Relaxed structures: P63/mmc InGaO3(10-10) on P63/mmc WSe2(0001)

1 cell of InGaO3(10-10) on 4 of WSe2(0001), with [1-210] along [11-20]; the film is strained by −0.7% and −5.0% in the plane and +3.2% along its normal. The learned potential PET-MAD placed the film on the substrate, for up to three pairs of terminations. DFT then relaxed up to 6 Å on each side of the interface, with the rest of the substrate held and the rest of the film rigid, and the same atoms of each slab alone.

The interface (14 Ga, 14 In, 42 O, 32 Se and 16 W atoms), relaxed in r2SCAN+rVV10:
118
Lattice="3.2993 0 0 0 11.4292 0 0 0 60.48" pbc="T T F"
Se 1.656 0.946 7.407
Se 0.006 3.803 7.407
Se 1.656 6.66 7.407
Se 0.006 9.518 7.407
W 0.004 1.898 9.071
W 1.653 4.755 9.071
W 0.004 7.613 9.071
W 1.653 10.47 9.071
Se 1.653 0.945 10.731
Se 0.004 3.803 10.731
Se 1.653 6.66 10.731
Se 0.004 9.517 10.731
Se 0 1.905 14.047
Se 1.65 4.762 14.047
Se 0 7.619 14.047
Se 1.65 10.477 14.047
W 1.65 0.952 15.713
W 0 3.81 15.713
W 1.65 6.667 15.713
W 0 9.524 15.713
Se 0 1.905 17.38
Se 1.65 4.762 17.38
Se 0 7.619 17.38
Se 1.65 10.477 17.38
Se 1.65 0.952 20.589
Se 0 3.81 20.589
Se 1.65 6.667 20.589
Se 0 9.524 20.589
W 0 1.905 22.255
W 1.65 4.762 22.255
W 0 7.619 22.255
W 1.65 10.477 22.255
Se 1.65 0.952 23.921
Se 0 3.81 23.921
Se 1.65 6.667 23.921
Se 0 9.524 23.921
Se 3.296 0 27.222
Se 1.646 2.846 27.23
Se 3.296 5.701 27.238
Se 1.646 8.573 27.215
W 3.296 1.893 28.896
W 1.646 4.736 28.899
W 3.296 7.632 28.883
W 1.646 10.479 28.883
Se 3.296 5.721 30.53
Se 1.646 8.583 30.541
Se 1.646 2.83 30.566
Se 3.296 11.418 30.566
O 3.294 7.583 33.055
O 3.293 3.897 33.188
Ga 3.294 5.734 33.421
O 1.645 0.461 34.024
In 1.644 8.489 34.094
In 1.643 2.844 34.183
O 1.644 5.912 34.326
Ga 3.294 0.166 34.929
O 3.293 9.671 34.861
O 3.293 2.06 35.262
O 1.644 4.017 36.135
O 1.644 7.812 36.152
Ga 1.643 5.894 36.256
O 3.292 11.413 36.972
In 3.293 3.055 37.126
In 3.294 8.883 37.079
O 3.293 5.89 37.183
Ga 1.643 0.155 38.031
O 1.643 2.018 38.092
O 1.644 9.712 38.144
O 3.292 3.991 39.07
Ga 3.293 5.886 39.099
O 3.293 7.778 39.072
O 1.641 0.17 40.038
In 1.642 3.029 40.073
O 1.644 5.887 40.111
In 1.643 8.739 40.075
Ga 3.291 0.171 41.049
O 3.292 2.063 41.076
O 3.292 9.707 41.076
O 1.642 3.991 42.038
O 1.644 7.778 42.04
Ga 1.643 5.886 42.067
O 3.291 0.17 43.006
In 3.292 3.029 43.041
In 3.293 8.739 43.043
O 3.293 5.887 43.078
Ga 1.641 0.171 44.017
O 1.642 2.063 44.044
O 1.643 9.707 44.044
O 3.292 3.991 45.005
Ga 3.293 5.886 45.035
O 3.293 7.778 45.008
O 1.641 0.17 45.974
In 1.642 3.029 46.009
O 1.644 5.887 46.046
In 1.643 8.739 46.011
Ga 3.291 0.171 46.985
O 3.292 2.063 47.012
O 3.292 9.707 47.012
O 1.642 4.001 47.939
O 1.643 7.734 47.999
Ga 1.643 5.87 48.058
O 3.293 0.18 48.891
In 3.292 3.179 49.018
In 3.292 8.778 48.965
O 3.292 5.676 49.13
Ga 1.643 0.193 49.803
O 1.643 2.115 49.924
O 1.643 9.742 49.947
O 3.295 7.787 50.827
Ga 3.294 5.867 51.162
O 3.292 3.919 51.276
O 1.643 0.251 51.723
In 1.645 8.546 51.913
In 1.644 2.72 52.033
O 1.644 6.194 52.043
Ga 3.293 0.015 52.624
O 3.294 9.635 52.905
O 3.295 1.812 53.121

The strained slab of P63/mmc InGaO3(10-10) alone (14 Ga, 14 In and 42 O atoms), relaxed in r2SCAN+rVV10:
70
Lattice="3.2993 0 0 0 11.4292 0 0 0 33.6" pbc="T T F"
O 3.292 7.531 6.739
O 3.292 3.924 6.933
Ga 3.292 5.732 7.214
O 1.642 0.468 7.809
In 1.643 8.446 7.814
In 1.642 2.853 7.936
O 1.643 5.939 8.113
O 3.292 9.639 8.569
Ga 3.291 0.155 8.679
O 3.292 2.076 9.009
O 1.642 4.025 9.898
O 1.642 7.822 9.908
Ga 1.642 5.903 10.035
O 3.291 11.393 10.708
In 3.292 8.888 10.825
In 3.291 3.056 10.879
O 3.292 5.894 10.948
Ga 1.641 0.151 11.781
O 1.641 2.012 11.842
O 1.642 9.714 11.9
O 3.29 3.991 12.827
O 3.291 7.778 12.83
Ga 3.291 5.885 12.857
O 1.639 0.17 13.795
In 1.64 3.028 13.831
In 1.641 8.739 13.833
O 1.642 5.886 13.868
Ga 3.289 0.17 14.807
O 3.29 2.063 14.834
O 3.291 9.706 14.834
O 1.64 3.991 15.795
Ga 1.641 5.885 15.825
O 1.642 7.778 15.798
O 3.289 0.17 16.763
In 3.29 3.028 16.799
O 3.291 5.886 16.836
In 3.291 8.739 16.801
Ga 1.639 0.17 17.775
O 1.64 2.063 17.802
O 1.641 9.706 17.802
O 3.29 3.991 18.763
Ga 3.291 5.885 18.793
O 3.291 7.778 18.765
O 1.639 0.17 19.731
In 1.64 3.028 19.767
O 1.642 5.886 19.804
In 1.641 8.739 19.768
Ga 3.289 0.17 20.743
O 3.29 2.063 20.77
O 3.291 9.706 20.77
O 1.64 4 21.696
Ga 1.641 5.869 21.816
O 1.641 7.733 21.757
O 3.291 0.179 22.648
In 3.291 8.778 22.723
In 3.29 3.178 22.776
O 3.29 5.676 22.887
Ga 1.641 0.192 23.561
O 1.641 2.115 23.682
O 1.641 9.741 23.705
O 3.293 7.786 24.585
Ga 3.292 5.867 24.919
O 3.29 3.918 25.034
O 1.641 0.25 25.481
In 1.643 8.546 25.671
In 1.642 2.72 25.791
O 1.642 6.193 25.801
Ga 3.291 0.015 26.381
O 3.292 9.634 26.663
O 3.293 1.812 26.878
